Relaxed structures: Fm-3m Ag(100) on Cmce Ba5Sb4(100)

10 cells of Ag(100) on 1 of Ba5Sb4(100), with [021] along [010]; the film is strained by −0.2% and −0.7% in the plane and +0.6% along its normal. The learned potential PET-MAD placed the film on the substrate, for up to three pairs of terminations. DFT then relaxed up to 6 Å on each side of the interface, with the rest of the substrate held and the rest of the film rigid, and the same atoms of each slab alone.

The interface (Ag60Ba30Sb24), relaxed in r2SCAN+rVV10:
114
Lattice="9.0642 0 0 0 9.1066 0 0 0 50.4" pbc="T T F"
Sb 9.062 -0.001 6.718
Sb 4.533 4.553 6.722
Ba 2.857 1.688 7.611
Ba 7.39 2.866 7.617
Ba 1.677 6.245 7.612
Ba 6.205 7.418 7.617
Sb 5.549 1.024 10.116
Sb 1.018 3.528 10.114
Sb 8.053 5.58 10.115
Sb 3.52 8.085 10.12
Ba 4.533 4.554 10.208
Ba 9.063 9.105 10.208
Ba 2.992 1.511 12.755
Ba 7.524 3.042 12.755
Ba 1.54 6.064 12.755
Ba 6.072 7.596 12.755
Sb 0 0 13.691
Sb 4.532 4.553 13.691
Sb 4.532 0 15.521
Sb 0 4.553 15.521
Ba 7.524 1.511 16.457
Ba 2.992 3.042 16.457
Ba 6.072 6.064 16.457
Ba 1.54 7.596 16.457
Ba 4.532 0 19.059
Sb 1.024 1.03 19.059
Sb 5.556 3.524 19.059
Ba 0 4.553 19.059
Sb 3.509 5.583 19.059
Sb 8.041 8.077 19.059
Ba 7.524 1.511 21.661
Ba 2.992 3.042 21.661
Ba 6.072 6.064 21.661
Ba 1.54 7.596 21.661
Sb 4.532 0 22.597
Sb 0 4.553 22.597
Sb 0 0 24.427
Sb 4.532 4.553 24.427
Ba 2.992 1.511 25.363
Ba 7.524 3.042 25.363
Ba 1.54 6.064 25.363
Ba 6.072 7.596 25.363
Ba 9.059 -0.001 27.848
Ba 4.528 4.55 27.872
Sb 5.577 1.06 27.98
Sb 1.052 3.496 27.98
Sb 8.003 5.608 27.979
Sb 3.476 8.042 27.978
Ba 2.975 1.527 30.463
Ba 7.535 2.991 30.463
Ba 1.518 6.115 30.459
Ba 6.072 7.568 30.461
Sb 4.52 4.547 31.372
Sb 9.051 9.102 31.38
Ag 7.171 0.894 33.383
Ag 0.875 1.874 33.388
Ag 9.043 4.546 33.415
Ag 8.148 7.218 33.387
Ag 1.851 8.193 33.387
Ag 4.511 9.098 33.414
Ag 3.631 2.724 33.492
Ag 6.324 3.659 33.49
Ag 2.698 5.427 33.49
Ag 5.391 6.367 33.489
Ag 2.691 0.925 35.492
Ag 5.44 1.784 35.515
Ag 8.112 2.717 35.491
Ag 1.765 3.61 35.517
Ag 7.255 5.479 35.515
Ag 0.907 6.372 35.493
Ag 3.58 7.303 35.515
Ag 6.33 8.163 35.49
Ag 9.042 9.098 35.5
Ag 4.51 4.545 35.609
Ag 7.228 0.88 37.603
Ag 0.862 1.813 37.604
Ag 3.605 2.708 37.617
Ag 6.337 3.635 37.616
Ag 9.041 4.544 37.594
Ag 2.682 5.453 37.616
Ag 5.414 6.38 37.616
Ag 8.156 7.276 37.603
Ag 1.79 8.208 37.603
Ag 4.509 9.097 37.594
Ag 2.696 0.901 39.701
Ag 5.415 1.812 39.701
Ag 8.135 2.723 39.701
Ag 1.79 3.633 39.701
Ag 4.509 4.544 39.701
Ag 7.228 5.455 39.701
Ag 0.883 6.365 39.701
Ag 3.603 7.276 39.701
Ag 6.322 8.187 39.701
Ag 9.041 9.097 39.701
Ag 7.226 0.9 41.762
Ag 0.881 1.81 41.762
Ag 3.6 2.721 41.762
Ag 6.32 3.632 41.762
Ag 9.039 4.542 41.762
Ag 2.694 5.453 41.762
Ag 5.413 6.364 41.762
Ag 8.132 7.274 41.762
Ag 1.788 8.185 41.762
Ag 4.507 9.096 41.762
Ag 2.692 0.901 43.784
Ag 5.412 1.812 43.784
Ag 8.131 2.722 43.784
Ag 1.786 3.633 43.784
Ag 4.505 4.544 43.784
Ag 7.225 5.454 43.784
Ag 0.88 6.365 43.784
Ag 3.599 7.276 43.784
Ag 6.318 8.186 43.784
Ag 9.037 9.097 43.784

The strained slab of Fm-3m Ag(100) alone (Ag60), relaxed in r2SCAN+rVV10:
60
Lattice="9.0642 0 0 0 9.1066 0 0 0 24" pbc="T T F"
Ag 7.219 0.897 6.828
Ag 0.874 1.807 6.828
Ag 3.593 2.718 6.828
Ag 6.312 3.629 6.828
Ag 9.032 4.539 6.828
Ag 2.687 5.45 6.828
Ag 5.406 6.361 6.828
Ag 8.125 7.271 6.828
Ag 1.78 8.182 6.828
Ag 4.5 9.093 6.828
Ag 2.687 0.897 8.849
Ag 5.407 1.807 8.849
Ag 8.126 2.718 8.849
Ag 1.781 3.628 8.849
Ag 4.5 4.539 8.849
Ag 7.219 5.45 8.849
Ag 0.874 6.36 8.849
Ag 3.594 7.271 8.849
Ag 6.313 8.182 8.849
Ag 9.032 9.092 8.849
Ag 7.22 0.896 10.937
Ag 0.875 1.807 10.937
Ag 3.595 2.718 10.937
Ag 6.314 3.628 10.937
Ag 9.033 4.539 10.937
Ag 2.688 5.45 10.937
Ag 5.407 6.36 10.937
Ag 8.127 7.271 10.937
Ag 1.782 8.182 10.937
Ag 4.501 9.092 10.937
Ag 2.689 0.897 13.026
Ag 5.408 1.807 13.026
Ag 8.127 2.718 13.026
Ag 1.782 3.628 13.026
Ag 4.502 4.539 13.026
Ag 7.221 5.45 13.026
Ag 0.876 6.36 13.026
Ag 3.595 7.271 13.026
Ag 6.315 8.182 13.026
Ag 9.034 9.092 13.026
Ag 7.219 0.895 15.086
Ag 0.874 1.806 15.086
Ag 3.593 2.716 15.086
Ag 6.312 3.627 15.086
Ag 9.032 4.538 15.086
Ag 2.687 5.448 15.086
Ag 5.406 6.359 15.086
Ag 8.125 7.27 15.086
Ag 1.78 8.18 15.086
Ag 4.499 9.091 15.086
Ag 2.685 0.896 17.109
Ag 5.404 1.807 17.109
Ag 8.124 2.718 17.109
Ag 1.779 3.628 17.109
Ag 4.498 4.539 17.109
Ag 7.217 5.45 17.109
Ag 0.872 6.36 17.109
Ag 3.592 7.271 17.109
Ag 6.311 8.182 17.109
Ag 9.03 9.092 17.109
